Relaxed structures: TiVCSi

In TiVCSi, every Ti atom was replaced by Zr or Ta. Each began in the structure of TiVCSi, and the atoms and the lattice relaxed within its symmetry.

TiVCSi (P-3m1), relaxed in rVV10 (VASP):
{"group": "P-3m1", "cell": {"a": 3.021, "c": 12.439}, "sites": [["C", "1a", 0, 0, 0], ["C", "1b", 0, 0, 0.5], ["Si", "2d", "1/3", "2/3", 0.7403], ["Ti", "2d", "1/3", "2/3", 0.0963], ["V", "2d", "1/3", "2/3", 0.4122]]}

TiVCSi (P-3m1), relaxed in rMS-RPBEl (VASP):
{"group": "P-3m1", "cell": {"a": 3.003, "c": 12.409}, "sites": [["C", "1a", 0, 0, 0], ["C", "1b", 0, 0, 0.5], ["Si", "2d", "1/3", "2/3", 0.7392], ["Ti", "2d", "1/3", "2/3", 0.0966], ["V", "2d", "1/3", "2/3", 0.4125]]}

TiVCSi (P-3m1), relaxed in optB88-vdW (CP2K):
{"group": "P-3m1", "cell": {"a": 3.019, "c": 12.369}, "sites": [["C", "1a", 0, 0, 0], ["C", "1b", 0, 0, 0.5], ["Si", "2d", "1/3", "2/3", 0.7399], ["Ti", "2d", "1/3", "2/3", 0.0958], ["V", "2d", "1/3", "2/3", 0.4125]]}

ZrVCSi (P-3m1), relaxed in PBEsol (our DFT code):
{"group": "P-3m1", "cell": {"a": 3.125, "c": 12.669}, "sites": [["C", "1a", 0, 0, 0], ["C", "1b", 0, 0, 0.5], ["Si", "2d", "1/3", "2/3", 0.7248], ["V", "2d", "1/3", "2/3", 0.42], ["Zr", "2d", "1/3", "2/3", 0.1049]]}

ZrVCSi (P-3m1), relaxed in rVV10 (VASP):
{"group": "P-3m1", "cell": {"a": 3.189, "c": 12.736}, "sites": [["C", "1a", 0, 0, 0], ["C", "1b", 0, 0, 0.5], ["Si", "2d", "1/3", "2/3", 0.7246], ["V", "2d", "1/3", "2/3", 0.4194], ["Zr", "2d", "1/3", "2/3", 0.1057]]}

ZrVCSi (P-3m1), relaxed in optB88-vdW (CP2K):
{"group": "P-3m1", "cell": {"a": 3.177, "c": 12.678}, "sites": [["C", "1a", 0, 0, 0], ["C", "1b", 0, 0, 0.5], ["Si", "2d", "1/3", "2/3", 0.7246], ["V", "2d", "1/3", "2/3", 0.4195], ["Zr", "2d", "1/3", "2/3", 0.105]]}

TaVCSi (P-3m1), relaxed in rVV10 (VASP):
{"group": "P-3m1", "cell": {"a": 3.119, "c": 12.223}, "sites": [["C", "1a", 0, 0, 0], ["C", "1b", 0, 0, 0.5], ["Si", "2d", "1/3", "2/3", 0.7334], ["Ta", "2d", "1/3", "2/3", 0.1033], ["V", "2d", "1/3", "2/3", 0.4126]]}

TaVCSi (P-3m1), relaxed in optB88-vdW (CP2K):
{"group": "P-3m1", "cell": {"a": 3.111, "c": 12.123}, "sites": [["C", "1a", 0, 0, 0], ["C", "1b", 0, 0, 0.5], ["Si", "2d", "1/3", "2/3", 0.7342], ["Ta", "2d", "1/3", "2/3", 0.1019], ["V", "2d", "1/3", "2/3", 0.4125]]}

ZrVCSi (P-3m1), held on the lattice of TiVCSi, relaxed in r2SCAN (our DFT code):
{"group": "P-3m1", "cell": {"a": 2.995, "c": 12.362}, "sites": [["C", "1a", 0, 0, 0], ["C", "1b", 0, 0, 0.5], ["Si", "2d", "1/3", "2/3", 0.7247], ["V", "2d", "1/3", "2/3", 0.4167], ["Zr", "2d", "1/3", "2/3", 0.1078]]}

ZrVCSi (P-3m1), held on the lattice of TiVCSi, relaxed in PBEsol (our DFT code):
{"group": "P-3m1", "cell": {"a": 2.969, "c": 12.347}, "sites": [["C", "1a", 0, 0, 0], ["C", "1b", 0, 0, 0.5], ["Si", "2d", "1/3", "2/3", 0.7252], ["V", "2d", "1/3", "2/3", 0.4171], ["Zr", "2d", "1/3", "2/3", 0.1074]]}

ZrVCSi (P-3m1), held on the lattice of TiVCSi, relaxed in rVV10 (VASP):
{"group": "P-3m1", "cell": {"a": 3.02, "c": 12.44}, "sites": [["C", "1a", 0, 0, 0], ["C", "1b", 0, 0, 0.5], ["Si", "2d", "1/3", "2/3", 0.725], ["V", "2d", "1/3", "2/3", 0.4165], ["Zr", "2d", "1/3", "2/3", 0.1081]]}

ZrVCSi (P-3m1), held on the lattice of TiVCSi, relaxed in optB88-vdW (CP2K):
{"group": "P-3m1", "cell": {"a": 3.019, "c": 12.37}, "sites": [["C", "1a", 0, 0, 0], ["C", "1b", 0, 0, 0.5], ["Si", "2d", "1/3", "2/3", 0.7249], ["V", "2d", "1/3", "2/3", 0.4167], ["Zr", "2d", "1/3", "2/3", 0.1075]]}
